Relaxed structures from a DFT study of Sn at the coincidence interface of Cu(111) with O-terminated α-Al2O3(0001)

They can include metastable forms and reference structures, such as a clean host or a free molecule. Learned potentials proposed many of the starting structures, and made any amorphous part.

A slab (Al32Cu90O60), relaxed in r2SCAN with the first 33 atoms held:
182
Lattice="8.8491 2.1896 0 -6.3208 6.5688 0 0 0 36.83" pbc="T T F"
Al 1.896 1.819 15.084
Al 6.302 2.927 15.069
Al -1.266 5.081 15.069
Al 3.181 6.208 15.069
Al -0.605 2.545 15.293
Al 3.775 3.622 15.293
Al -3.803 5.859 15.293
Al 0.632 6.928 15.314
O 2.903 0.744 16.211
O 0.462 1.484 16.211
O 2.323 3.228 16.211
O 4.885 2.6 16.274
O -0.275 4.017 16.274
O 6.787 4.305 16.273
O -2.702 4.812 16.273
O 4.131 5.099 16.273
O 3.607 7.599 16.274
O 7.2 1.836 16.356
O 1.787 5.976 16.356
O -0.77 6.404 16.356
Cu 5.689 5.469 17.374
Cu 0.541 5.309 17.663
Cu 2.08 7.659 17.663
Cu -0.724 7.817 17.663
Cu 7.022 3.241 17.867
Cu 3.093 5.428 17.867
Cu -1.898 5.547 17.867
Cu 0.682 1.07 17.967
Cu 3.152 1.141 17.967
Cu -0.692 3.242 17.968
Cu 1.855 3.245 17.967
Cu 4.423 3.349 17.968
Cu -4.363 5.435 17.968
O -3.716 4.091 6.779
O 3.814 6.717 6.913
O 2.066 0.588 7.325
O 0.773 1.464 7.285
O -0.755 3.388 7.279
O -0.079 5.951 7.265
O -1.873 2.412 7.445
O 3.244 3.477 7.424
O -2.891 5.113 7.418
O 4.588 2.705 7.475
O 1.323 5.507 7.498
O 0.842 8.256 7.465
Al 6.373 3.021 8.145
Al 2.112 2.157 8.172
Al -1.257 4.929 8.27
Al 2.869 6.134 8.303
Al -3.886 5.941 8.75
Al 0.504 7.037 8.691
Al -0.534 2.424 8.812
Al 3.925 3.594 9.087
O 1.013 2.927 9.499
O -2.229 6.161 9.491
O 4.499 6.538 9.536
O 5.469 4.025 9.601
O 2.795 4.835 9.623
O 2.143 7.205 9.576
O 5.853 1.606 9.67
O 3.254 2.104 9.656
O 7.715 3.218 9.655
O -1.597 3.734 9.657
O 0.09 5.472 9.682
O 1.473 0.441 9.764
Al -3.131 3.353 10.524
Al 1.25 4.404 10.551
Al -1.891 7.614 10.566
Al 2.512 8.72 10.563
Al -1.231 5.108 10.948
Al 1.881 1.776 10.965
Al 6.336 2.915 10.954
Al 3.175 6.213 10.957
O 0.37 1.356 11.846
O -2.182 2.28 11.841
O 4.81 2.461 11.826
O 2.248 3.358 11.795
O -0.09 4.029 11.841
O -2.771 4.663 11.8
O 4.332 5.127 11.799
O 1.667 5.733 11.839
O -3.248 7.308 11.845
O 1.156 8.4 11.85
O -0.921 6.638 11.858
O 3.492 7.72 11.859
Al -0.635 2.55 12.738
Al 3.789 3.646 12.728
Al -3.795 5.835 12.736
Al 0.634 6.923 12.745
Al 8.844 2.191 13.21
Al 1.268 4.366 13.2
Al 5.694 5.461 13.182
Al -1.902 7.658 13.208
O 3.371 2.294 14.021
O 0.75 2.865 14.026
O -1.605 3.585 14.046
O 5.169 3.972 14.047
O -4.195 4.47 14.041
O 2.826 4.697 14.036
O -4.757 6.87 14.024
O -1.063 1.184 14.054
O 0.234 5.565 14.075
O -2.397 6.144 14.052
O 2.01 7.261 14.084
O -0.348 7.956 14.078
Cu 0.635 6.927 19.707
Cu -1.929 2.522 19.894
Cu 5.698 2.529 19.9
Cu 8.221 2.515 19.907
Cu -3.121 4.721 19.892
Cu -0.619 4.753 19.897
Cu 1.868 4.753 19.905
Cu 4.421 4.778 19.895
Cu -1.867 6.947 19.902
Cu 3.144 6.931 19.901
Cu 0.618 2.537 19.977
Cu 3.159 2.566 19.977
Cu -4.407 6.922 19.977
Cu 6.949 1.792 21.945
Cu -0.61 6.195 21.937
Cu 1.889 6.21 21.943
Cu -0.649 1.795 21.99
Cu 1.893 1.815 22.02
Cu 4.427 1.81 21.987
Cu -1.887 3.989 21.954
Cu 0.632 4.007 21.988
Cu 3.154 4.025 21.987
Cu 5.675 3.996 21.959
Cu -5.688 6.193 21.992
Cu -3.137 6.188 21.981
Cu 4.433 6.206 21.958
Cu 3.153 1.079 24.045
Cu -0.637 3.268 24.037
Cu 4.416 3.264 24.038
Cu 6.938 3.253 24.037
Cu -4.419 5.463 24.037
Cu -1.886 5.455 24.015
Cu 0.642 5.471 24.025
Cu 3.165 5.473 24.029
Cu 5.689 5.45 24.02
Cu -0.633 7.639 24.03
Cu 1.898 7.653 24.041
Cu 0.619 1.085 24.062
Cu 1.89 3.281 24.052
Cu -1.891 2.514 26.093
Cu 3.134 2.538 26.104
Cu 5.665 2.516 26.11
Cu 8.209 2.534 26.128
Cu 0.623 2.559 26.12
Cu -3.149 4.698 26.071
Cu -0.616 4.746 26.075
Cu 1.91 4.746 26.098
Cu 4.428 4.704 26.089
Cu -4.448 6.913 26.107
Cu -1.926 6.913 26.08
Cu 0.637 6.931 26.099
Cu 3.179 6.91 26.11
Cu -1.795 3.984 28.101
Cu -3.222 6.081 28.112
Cu -0.692 6.27 28.11
Cu -0.578 1.809 28.188
Cu 1.854 1.772 28.171
Cu 4.309 1.788 28.168
Cu 6.906 1.847 28.188
Cu 3.156 3.99 28.179
Cu 5.723 3.97 28.16
Cu 0.674 4.089 28.167
Cu -5.72 6.122 28.188
Cu 4.48 6.088 28.159
Cu 1.885 6.224 28.165
Cu 0.837 0.812 30.232
Cu 5.43 1.688 30.249
Cu 2.867 2.547 30.22
Cu 0.022 3.177 30.249
Cu 7.066 3.577 30.229
Cu 4.557 4.468 30.215
Cu 2.049 4.967 30.218
Cu 4.02 7.114 30.242
Cu 1.563 7.589 30.23
Cu -2.475 4.05 30.33
Cu -0.387 5.658 30.337
Cu -2.829 6.661 30.334

A slab (Al32Cu89O60Sn), relaxed in r2SCAN with the first 33 atoms held:
182
Lattice="8.8491 2.1896 0 -6.3208 6.5688 0 0 0 36.83" pbc="T T F"
Al 1.896 1.819 15.084
Al 6.302 2.927 15.069
Al -1.266 5.081 15.069
Al 3.181 6.208 15.069
Al -0.605 2.545 15.293
Al 3.775 3.622 15.293
Al -3.803 5.859 15.293
Al 0.632 6.928 15.314
O 2.903 0.744 16.211
O 0.462 1.484 16.211
O 2.323 3.228 16.211
O 4.885 2.6 16.274
O -0.275 4.017 16.274
O 6.787 4.305 16.273
O -2.702 4.812 16.273
O 4.131 5.099 16.273
O 3.607 7.599 16.274
O 7.2 1.836 16.356
O 1.787 5.976 16.356
O -0.77 6.404 16.356
Cu 5.689 5.469 17.374
Cu 0.541 5.309 17.663
Cu 2.08 7.659 17.663
Cu -0.724 7.817 17.663
Cu 7.022 3.241 17.867
Cu 3.093 5.428 17.867
Cu -1.898 5.547 17.867
Cu 0.682 1.07 17.967
Cu 3.152 1.141 17.967
Cu -0.692 3.242 17.968
Cu 1.855 3.245 17.967
Cu 4.423 3.349 17.968
Cu -4.363 5.435 17.968
Sn 0.527 6.93 5.806
O -3.636 4.126 6.576
O 4.264 5.52 7.162
O 0.7 1.335 7.324
O 7.066 1.796 7.313
O -0.747 3.449 7.293
O 1.684 6.048 7.341
O -0.766 6.351 7.337
O -1.836 2.406 7.423
O 4.523 2.648 7.43
O 3.07 3.17 7.372
O -4.448 6.893 7.352
O -3.017 4.991 7.52
Al 6.332 3.031 8.225
Al -1.32 4.992 8.242
Al 2.035 1.917 8.3
Al 3.039 6.143 8.361
Al 0.529 6.957 8.556
Al -0.581 2.478 8.828
Al 3.867 3.578 8.939
Al -3.865 5.909 8.873
O 0.993 2.894 9.516
O 5.9 1.591 9.613
O 7.699 3.229 9.637
O 5.404 4.001 9.59
O 2.795 4.817 9.6
O 0.104 5.422 9.575
O -2.261 6.126 9.598
O 4.477 6.56 9.623
O 2.168 7.236 9.579
O 3.273 2.098 9.682
O -1.641 3.737 9.66
O 1.49 0.495 9.773
Al -3.15 3.318 10.549
Al 1.252 4.397 10.515
Al -1.855 7.625 10.553
Al 2.505 8.734 10.559
Al 6.331 2.9 10.947
Al -1.244 5.101 10.926
Al 1.902 1.793 11.02
Al 3.154 6.222 10.981
O 0.368 1.36 11.849
O 4.82 2.45 11.827
O 2.249 3.372 11.807
O -0.093 4.029 11.82
O 6.66 4.454 11.834
O -2.77 4.644 11.825
O 4.321 5.128 11.813
O 1.649 5.732 11.822
O -0.904 6.631 11.836
O -3.237 7.307 11.867
O 3.495 7.736 11.865
O 1.157 8.405 11.85
Al -0.641 2.556 12.733
Al 3.795 3.643 12.729
Al -3.789 5.831 12.743
Al 0.633 6.924 12.742
Al -0.003 0.004 13.212
Al 1.268 4.367 13.191
Al 5.691 5.465 13.189
Al -1.901 7.654 13.206
O 3.374 2.294 14.021
O 0.749 2.866 14.022
O -1.605 3.583 14.046
O 5.17 3.972 14.049
O -4.197 4.471 14.049
O 2.824 4.699 14.037
O -4.756 6.871 14.03
O -1.065 1.185 14.055
O 0.234 5.564 14.071
O -2.393 6.143 14.055
O 2.01 7.26 14.08
O -0.348 7.954 14.077
Cu 0.63 6.927 19.706
Cu -1.932 2.522 19.896
Cu 5.693 2.53 19.901
Cu 8.217 2.514 19.904
Cu -3.123 4.721 19.893
Cu -0.623 4.752 19.901
Cu 1.865 4.752 19.904
Cu 4.417 4.779 19.896
Cu -1.87 6.948 19.905
Cu 3.14 6.929 19.899
Cu 0.614 2.537 19.977
Cu 3.156 2.567 19.976
Cu -4.41 6.921 19.976
Cu 6.937 1.797 21.941
Cu -0.62 6.196 21.941
Cu 1.878 6.209 21.94
Cu -0.654 1.793 21.989
Cu 1.89 1.813 22.016
Cu 4.417 1.814 21.991
Cu -1.894 3.989 21.959
Cu 0.626 4.006 21.988
Cu 3.149 4.026 21.987
Cu 5.668 4.001 21.963
Cu -5.697 6.19 21.984
Cu -3.144 6.188 21.982
Cu 4.427 6.207 21.962
Cu -0.643 3.26 24.037
Cu 1.892 3.275 24.044
Cu 4.412 3.273 24.048
Cu 6.93 3.266 24.038
Cu -1.9 5.449 24.021
Cu -4.435 5.469 24.038
Cu 0.624 5.464 24.025
Cu 3.15 5.477 24.026
Cu 5.675 5.457 24.036
Cu -0.648 7.646 24.031
Cu 1.875 7.658 24.024
Cu 0.623 1.077 24.053
Cu 3.147 1.071 24.052
Cu -1.92 2.545 26.113
Cu 0.642 2.54 26.095
Cu 3.155 2.511 26.098
Cu 5.682 2.535 26.117
Cu 8.212 2.558 26.094
Cu -3.2 4.729 26.087
Cu -0.654 4.724 26.083
Cu 1.886 4.724 26.085
Cu 4.4 4.719 26.111
Cu -4.442 6.915 26.146
Cu -1.92 6.889 26.088
Cu 0.617 6.924 26.083
Cu 3.127 6.94 26.085
Cu 4.454 1.718 28.132
Cu 7.027 1.833 28.142
Cu -0.607 1.889 28.133
Cu 3.117 3.893 28.14
Cu 0.557 4.011 28.124
Cu -1.992 4.061 28.138
Cu 1.886 6.125 28.123
Cu -0.61 6.219 28.123
Cu 4.306 6.18 28.125
Cu 1.917 1.769 28.24
Cu 5.667 3.994 28.202
Cu -5.704 6.234 28.236
Cu -3.233 6.161 28.233
Cu 3.754 2.569 30.19
Cu 7.841 3.056 30.193
Cu 1.419 3.166 30.175
Cu -1.058 3.391 30.226
Cu -3.463 4.156 30.187
Cu 3.218 5.043 30.223
Cu 0.604 5.451 30.197
Cu -1.782 5.885 30.168
Cu 2.171 7.304 30.168
Cu -0.35 7.922 30.224
Cu 5.658 3.988 30.602

A slab (Al32Cu90O60), relaxed in r2SCAN with the first 33 atoms held:
182
Lattice="8.8491 2.1896 0 -6.3208 6.5688 0 0 0 36.83" pbc="T T F"
Al 1.896 1.819 15.084
Al 6.302 2.927 15.069
Al -1.266 5.081 15.069
Al 3.181 6.208 15.069
Al -0.605 2.545 15.293
Al 3.775 3.622 15.293
Al -3.803 5.859 15.293
Al 0.632 6.928 15.314
O 2.903 0.744 16.211
O 0.462 1.484 16.211
O 2.323 3.228 16.211
O 4.885 2.6 16.274
O -0.275 4.017 16.274
O 6.787 4.305 16.273
O -2.702 4.812 16.273
O 4.131 5.099 16.273
O 3.607 7.599 16.274
O 7.2 1.836 16.356
O 1.787 5.976 16.356
O -0.77 6.404 16.356
Cu 5.689 5.469 17.374
Cu 0.541 5.309 17.663
Cu 2.08 7.659 17.663
Cu -0.724 7.817 17.663
Cu 7.022 3.241 17.867
Cu 3.093 5.428 17.867
Cu -1.898 5.547 17.867
Cu 0.682 1.07 17.967
Cu 3.152 1.141 17.967
Cu -0.692 3.242 17.968
Cu 1.855 3.245 17.967
Cu 4.423 3.349 17.968
Cu -4.363 5.435 17.968
O -3.718 4.334 6.498
O 4.138 5.763 7.092
O -0.111 5.979 7.246
O 0.678 1.385 7.348
O -0.789 3.369 7.273
O 3.117 3.209 7.376
O 1.3 5.552 7.426
O -4.463 6.941 7.357
O 0.824 8.275 7.449
O -1.959 2.461 7.487
O 4.543 2.613 7.468
O -2.944 5.09 7.49
Al 6.335 3.031 8.121
Al 2.84 6.122 8.248
Al 2.047 1.953 8.284
Al -1.262 4.922 8.252
Al 0.494 7.05 8.675
Al -0.567 2.43 8.819
Al -3.872 5.898 8.85
Al 3.883 3.585 8.969
O 0.989 2.91 9.517
O -2.222 6.159 9.516
O 2.163 7.228 9.519
O 5.421 4.006 9.583
O 2.784 4.835 9.562
O 4.498 6.565 9.632
O 5.855 1.594 9.675
O 3.26 2.112 9.691
O 7.699 3.22 9.66
O -1.607 3.739 9.665
O 0.093 5.467 9.654
O 1.493 0.487 9.776
Al -3.138 3.327 10.53
Al 1.254 4.404 10.527
Al -1.887 7.624 10.581
Al 2.509 8.733 10.559
Al 6.323 2.909 10.941
Al -1.232 5.105 10.945
Al 3.184 6.213 10.945
Al 1.89 1.796 11.012
O -2.187 2.271 11.835
O 4.815 2.453 11.843
O 2.251 3.375 11.804
O -0.086 4.031 11.837
O -2.766 4.653 11.817
O 4.327 5.122 11.806
O 1.668 5.741 11.812
O 1.156 8.4 11.842
O 0.368 1.359 11.855
O -0.919 6.632 11.86
O -3.247 7.306 11.863
O 3.488 7.73 11.853
Al -0.641 2.554 12.737
Al 3.795 3.647 12.731
Al -3.795 5.828 12.739
Al 0.637 6.923 12.738
Al 8.843 2.192 13.208
Al 1.269 4.367 13.193
Al 5.692 5.463 13.181
Al -1.899 7.656 13.216
O 3.371 2.294 14.024
O 0.75 2.866 14.025
O -1.606 3.583 14.047
O -4.197 4.47 14.043
O 2.824 4.699 14.038
O -4.758 6.868 14.027
O -1.065 1.185 14.055
O 5.17 3.974 14.052
O 0.236 5.565 14.072
O -2.396 6.144 14.059
O 2.011 7.26 14.08
O -0.345 7.955 14.082
Cu 0.63 6.93 19.71
Cu -1.933 2.525 19.892
Cu 5.694 2.531 19.901
Cu 8.216 2.517 19.906
Cu -3.124 4.725 19.893
Cu -0.621 4.755 19.899
Cu 1.865 4.755 19.905
Cu 4.417 4.781 19.893
Cu -1.869 6.948 19.905
Cu 3.139 6.933 19.899
Cu 0.616 2.54 19.977
Cu 3.156 2.568 19.978
Cu -4.411 6.924 19.977
Cu 6.938 1.799 21.947
Cu -0.616 6.198 21.946
Cu 1.88 6.215 21.945
Cu -0.656 1.802 21.985
Cu 1.889 1.818 22.02
Cu 4.421 1.812 21.991
Cu -1.892 3.995 21.954
Cu 0.629 4.012 21.989
Cu 3.149 4.029 21.985
Cu 5.667 4.004 21.956
Cu -5.7 6.198 21.989
Cu -3.144 6.191 21.984
Cu 4.425 6.211 21.955
Cu -0.64 3.28 24.032
Cu 4.41 3.268 24.035
Cu 6.927 3.27 24.032
Cu -4.44 5.472 24.031
Cu -1.896 5.46 24.025
Cu 0.636 5.474 24.039
Cu 3.152 5.479 24.027
Cu 5.677 5.466 24.015
Cu -0.644 7.643 24.043
Cu 1.875 7.663 24.043
Cu 0.607 1.093 24.053
Cu 3.147 1.077 24.052
Cu 1.891 3.283 24.052
Cu 3.145 2.525 26.107
Cu 5.676 2.525 26.107
Cu -1.898 2.56 26.076
Cu 0.624 2.567 26.104
Cu 8.189 2.56 26.119
Cu -3.192 4.736 26.067
Cu 1.908 4.731 26.112
Cu 4.424 4.706 26.073
Cu -0.63 4.756 26.092
Cu -4.473 6.928 26.101
Cu -1.931 6.91 26.111
Cu 0.617 6.924 26.126
Cu 3.133 6.92 26.097
Cu 5.789 3.997 28.126
Cu -1.93 4.092 28.094
Cu 4.391 6.089 28.099
Cu -3.306 6.18 28.148
Cu 1.852 1.817 28.182
Cu 4.408 1.804 28.171
Cu 6.967 1.813 28.194
Cu -0.602 1.887 28.168
Cu 3.206 3.931 28.176
Cu 0.621 4.058 28.169
Cu -5.756 6.13 28.172
Cu 1.855 6.141 28.183
Cu -0.717 6.253 28.186
Cu 1.445 0.418 30.225
Cu 3.167 2.285 30.222
Cu 0.615 2.814 30.228
Cu 7.412 3.241 30.231
Cu 2.518 4.887 30.248
Cu 0.095 5.378 30.247
Cu 1.937 7.417 30.23
Cu -0.635 7.958 30.227
Cu 4.901 4.12 30.284
Cu -4.351 4.54 30.336
Cu -2.323 6.108 30.274
Cu -1.892 3.517 30.354

A slab (Al32Cu90O60), relaxed in r2SCAN with the first 33 atoms held:
182
Lattice="8.8491 2.1896 0 -6.3208 6.5688 0 0 0 36.83" pbc="T T F"
Al 1.896 1.819 15.084
Al 6.302 2.927 15.069
Al -1.266 5.081 15.069
Al 3.181 6.208 15.069
Al -0.605 2.545 15.293
Al 3.775 3.622 15.293
Al -3.803 5.859 15.293
Al 0.632 6.928 15.314
O 2.903 0.744 16.211
O 0.462 1.484 16.211
O 2.323 3.228 16.211
O 4.885 2.6 16.274
O -0.275 4.017 16.274
O 6.787 4.305 16.273
O -2.702 4.812 16.273
O 4.131 5.099 16.273
O 3.607 7.599 16.274
O 7.2 1.836 16.356
O 1.787 5.976 16.356
O -0.77 6.404 16.356
Cu 5.689 5.469 17.374
Cu 0.541 5.309 17.663
Cu 2.08 7.659 17.663
Cu -0.724 7.817 17.663
Cu 7.022 3.241 17.867
Cu 3.093 5.428 17.867
Cu -1.898 5.547 17.867
Cu 0.682 1.07 17.967
Cu 3.152 1.141 17.967
Cu -0.692 3.242 17.968
Cu 1.855 3.245 17.967
Cu 4.423 3.349 17.968
Cu -4.363 5.435 17.968
O 4.431 5.862 6.493
O 3.147 6.201 6.901
O -3.582 4.509 7.025
O -4.408 6.929 7.145
O 0.644 1.052 7.163
O 4.9 3.291 7.346
O 2.403 3.262 7.424
O -0.628 3.356 7.369
O 0.515 5.681 7.443
O 0.99 8.201 7.423
O -1.857 2.478 7.479
Al 2.054 4.917 7.551
Al 6.418 2.951 8.058
Al 1.868 1.845 8.312
Al -0.883 4.928 8.262
O -2.275 6.078 8.378
Al -4.147 5.665 8.55
Al 3.894 3.546 8.744
Al 0.717 7.055 8.747
Al -0.741 2.51 9.006
O 2.653 4.791 9.387
O 1.463 0.441 9.598
O 5.847 1.543 9.593
O 3.25 2.094 9.579
O 0.874 2.824 9.621
O 7.665 3.186 9.647
O 4.565 6.511 9.629
O -1.655 3.829 9.691
O 5.34 3.967 9.723
O 0.062 5.49 9.744
O 2.172 7.244 9.675
O -2.399 6.16 9.844
Al 4.436 1.154 10.595
Al -3.183 3.315 10.561
Al 1.274 4.38 10.557
Al 2.518 8.72 10.568
Al 3.167 6.214 10.784
Al 6.301 2.927 10.928
Al 1.89 1.776 10.956
Al -1.247 5.107 11.036
O 0.378 1.346 11.83
O 2.258 3.349 11.786
O 4.288 5.149 11.819
O 1.68 5.717 11.819
O 3.497 7.727 11.842
O 7.457 1.858 11.87
O -2.177 2.276 11.852
O 4.815 2.453 11.86
O -0.087 4.023 11.872
O -2.762 4.639 11.889
O -0.922 6.657 11.893
O -3.261 7.32 11.855
Al -0.635 2.537 12.746
Al 3.788 3.665 12.715
Al -3.813 5.831 12.73
Al 0.656 6.922 12.726
Al 1.271 4.369 13.196
Al 5.685 5.472 13.188
Al -1.895 7.659 13.226
Al 2.523 8.747 13.193
O 3.371 2.296 14.032
O 0.755 2.863 14.032
O -4.764 6.87 14.034
O -1.053 1.179 14.065
O -1.607 3.576 14.071
O 5.169 3.977 14.059
O -4.199 4.473 14.07
O 2.819 4.693 14.054
O 0.238 5.564 14.085
O -2.399 6.151 14.074
O 2.012 7.258 14.088
O -0.346 7.957 14.105
Cu 0.632 6.93 19.707
Cu -1.93 2.525 19.895
Cu 5.694 2.532 19.901
Cu 8.219 2.517 19.906
Cu -3.121 4.725 19.895
Cu -0.619 4.756 19.901
Cu 1.866 4.754 19.903
Cu 4.419 4.782 19.893
Cu -1.868 6.949 19.908
Cu 3.142 6.933 19.898
Cu 0.618 2.539 19.978
Cu 3.158 2.567 19.978
Cu -4.407 6.923 19.978
Cu 6.94 1.801 21.942
Cu -0.613 6.202 21.946
Cu 1.882 6.213 21.936
Cu -0.65 1.8 21.987
Cu 1.895 1.813 22.021
Cu 4.422 1.816 21.994
Cu -1.886 3.997 21.96
Cu 0.632 4.01 21.988
Cu 3.151 4.028 21.983
Cu 5.67 4.006 21.958
Cu -5.693 6.193 21.986
Cu -3.137 6.19 21.991
Cu 4.43 6.21 21.954
Cu -0.631 3.272 24.039
Cu 1.894 3.271 24.048
Cu 4.41 3.281 24.041
Cu 6.929 3.275 24.029
Cu -4.426 5.466 24.036
Cu -1.88 5.463 24.037
Cu 0.635 5.47 24.03
Cu 3.153 5.479 24.015
Cu 5.688 5.473 24.021
Cu -0.643 7.656 24.043
Cu 1.876 7.659 24.024
Cu 0.617 1.077 24.053
Cu 3.156 1.075 24.064
Cu 0.628 2.522 26.107
Cu 3.16 2.527 26.113
Cu 8.176 2.547 26.096
Cu -1.895 2.56 26.091
Cu 5.67 2.562 26.114
Cu -0.612 4.724 26.11
Cu 1.905 4.708 26.08
Cu -3.153 4.753 26.09
Cu 4.431 4.758 26.073
Cu -4.453 6.908 26.119
Cu -1.902 6.919 26.129
Cu 0.607 6.918 26.098
Cu 3.126 6.929 26.072
Cu 3.271 4.003 28.121
Cu 1.85 6.094 28.105
Cu 4.38 6.289 28.096
Cu -0.658 1.812 28.179
Cu 1.91 1.799 28.174
Cu 4.461 1.812 28.192
Cu 6.896 1.766 28.167
Cu 0.689 3.918 28.174
Cu -1.906 4.046 28.161
Cu 5.726 4.088 28.163
Cu -0.665 6.13 28.187
Cu -5.822 6.183 28.158
Cu -3.223 6.243 28.188
Cu 3.219 1.376 30.23
Cu 0.696 2.272 30.221
Cu 7.85 2.567 30.22
Cu -1.826 2.79 30.219
Cu 4.988 3.197 30.235
Cu -2.323 5.383 30.235
Cu -0.503 7.391 30.232
Cu 2.472 4.063 30.311
Cu 0.111 4.901 30.254
Cu 4.547 5.66 30.334
Cu -4.76 6.064 30.255
Cu 2.098 6.681 30.345

A slab (Al32Cu89O60Sn), relaxed in r2SCAN with the first 33 atoms held:
182
Lattice="8.8491 2.1896 0 -6.3208 6.5688 0 0 0 36.83" pbc="T T F"
Al 1.896 1.819 15.084
Al 6.302 2.927 15.069
Al -1.266 5.081 15.069
Al 3.181 6.208 15.069
Al -0.605 2.545 15.293
Al 3.775 3.622 15.293
Al -3.803 5.859 15.293
Al 0.632 6.928 15.314
O 2.903 0.744 16.211
O 0.462 1.484 16.211
O 2.323 3.228 16.211
O 4.885 2.6 16.274
O -0.275 4.017 16.274
O 6.787 4.305 16.273
O -2.702 4.812 16.273
O 4.131 5.099 16.273
O 3.607 7.599 16.274
O 7.2 1.836 16.356
O 1.787 5.976 16.356
O -0.77 6.404 16.356
Cu 5.689 5.469 17.374
Cu 0.541 5.309 17.663
Cu 2.08 7.659 17.663
Cu -0.724 7.817 17.663
Cu 7.022 3.241 17.867
Cu 3.093 5.428 17.867
Cu -1.898 5.547 17.867
Cu 0.682 1.07 17.967
Cu 3.152 1.141 17.967
Cu -0.692 3.242 17.968
Cu 1.855 3.245 17.967
Cu 4.423 3.349 17.968
Cu -4.363 5.435 17.968
O -3.718 4.334 6.498
O 4.138 5.764 7.09
O -0.111 5.979 7.245
O 0.678 1.385 7.348
O -0.789 3.369 7.272
O 3.117 3.211 7.376
O 1.3 5.552 7.427
O -4.463 6.942 7.357
O 0.825 8.275 7.449
O -1.96 2.46 7.487
O 4.542 2.614 7.468
O -2.943 5.09 7.489
Al 6.334 3.03 8.122
Al 2.841 6.123 8.248
Al 2.048 1.953 8.284
Al -1.262 4.922 8.252
Al 0.494 7.05 8.675
Al -0.567 2.43 8.819
Al -3.872 5.898 8.849
Al 3.883 3.585 8.968
O 0.989 2.91 9.516
O -2.222 6.159 9.515
O 2.163 7.228 9.52
O 5.42 4.006 9.583
O 2.784 4.835 9.562
O 4.498 6.565 9.631
O 5.855 1.594 9.674
O 3.26 2.112 9.691
O 7.698 3.22 9.659
O -1.607 3.739 9.665
O 0.093 5.467 9.655
O 1.493 0.487 9.776
Al -3.138 3.327 10.529
Al 1.254 4.404 10.527
Al -1.887 7.624 10.58
Al 2.509 8.733 10.559
Al 6.323 2.909 10.941
Al -1.232 5.105 10.945
Al 3.184 6.214 10.945
Al 1.89 1.796 11.012
O -2.187 2.271 11.835
O 4.815 2.453 11.843
O 2.251 3.375 11.804
O -0.086 4.031 11.837
O -2.766 4.653 11.816
O 4.327 5.122 11.806
O 1.668 5.741 11.813
O 1.156 8.4 11.842
O 0.368 1.359 11.855
O -0.919 6.632 11.86
O -3.247 7.306 11.862
O 3.488 7.73 11.853
Al -0.641 2.555 12.737
Al 3.795 3.647 12.731
Al -3.796 5.828 12.739
Al 0.637 6.923 12.738
Al 8.843 2.192 13.208
Al 1.269 4.367 13.193
Al 5.692 5.463 13.181
Al -1.899 7.656 13.215
O 3.371 2.294 14.024
O 0.75 2.866 14.025
O -1.606 3.583 14.047
O -4.197 4.47 14.043
O 2.824 4.699 14.038
O -4.758 6.869 14.027
O -1.065 1.185 14.055
O 5.17 3.974 14.052
O 0.236 5.565 14.072
O -2.396 6.144 14.059
O 2.011 7.26 14.08
O -0.345 7.955 14.082
Cu 0.63 6.925 19.708
Cu -1.932 2.524 19.892
Cu 5.695 2.529 19.897
Cu 8.218 2.515 19.904
Cu -3.124 4.722 19.895
Cu -0.62 4.751 19.901
Cu 1.865 4.753 19.905
Cu 4.416 4.78 19.893
Cu -1.87 6.944 19.907
Cu 3.138 6.931 19.899
Cu 0.618 2.538 19.978
Cu 3.157 2.565 19.976
Cu -4.41 6.921 19.979
Cu 6.939 1.792 21.937
Cu -0.619 6.188 21.949
Cu 1.874 6.209 21.947
Cu -0.65 1.798 21.982
Cu 1.893 1.814 22.022
Cu 4.421 1.806 21.985
Cu -1.891 3.99 21.958
Cu 0.631 4.008 21.995
Cu 3.147 4.026 21.985
Cu 5.668 3.999 21.95
Cu -5.698 6.192 21.991
Cu -3.144 6.184 21.99
Cu 4.421 6.206 21.956
Cu -0.635 3.264 24.04
Cu 4.41 3.264 24.023
Cu 6.934 3.261 24.012
Cu -1.898 5.439 24.038
Cu -4.444 5.458 24.038
Cu 3.138 5.474 24.027
Cu 5.672 5.456 24.012
Cu -0.644 7.629 24.03
Cu 1.87 7.653 24.039
Cu 0.621 1.083 24.053
Cu 3.156 1.064 24.053
Cu 1.895 3.275 24.062
Cu 0.624 5.459 24.055
Cu -1.918 2.547 26.064
Cu 0.64 2.548 26.12
Cu 3.164 2.504 26.098
Cu 5.686 2.523 26.066
Cu 8.209 2.564 26.094
Cu -3.208 4.718 26.086
Cu -0.649 4.719 26.127
Cu 1.883 4.725 26.13
Cu 4.391 4.713 26.061
Cu -4.442 6.909 26.113
Cu -1.911 6.879 26.113
Cu 0.613 6.916 26.128
Cu 3.116 6.928 26.108
Cu 4.505 1.747 28.134
Cu -0.664 1.907 28.134
Cu 7.026 1.857 28.145
Cu 3.145 3.871 28.142
Cu -2.021 4.035 28.137
Cu 5.666 3.985 28.096
Cu 4.308 6.11 28.126
Cu 1.91 1.772 28.192
Cu 0.574 4.004 28.203
Cu 1.873 6.132 28.202
Cu -5.712 6.213 28.19
Cu -3.219 6.153 28.19
Cu -0.62 6.194 28.203
Cu 1.242 2.887 30.247
Cu 0.601 5.442 30.242
Cu -1.927 6.157 30.248
Cu -4.454 6.899 30.237
Cu 2.486 7.278 30.246
Cu -0.644 0.91 30.271
Cu 3.618 2.215 30.269
Cu -1.143 3.541 30.267
Cu -3.698 4.437 30.268
Cu 3.112 4.886 30.267
Cu -0.174 7.902 30.27
Sn 5.653 3.981 30.785
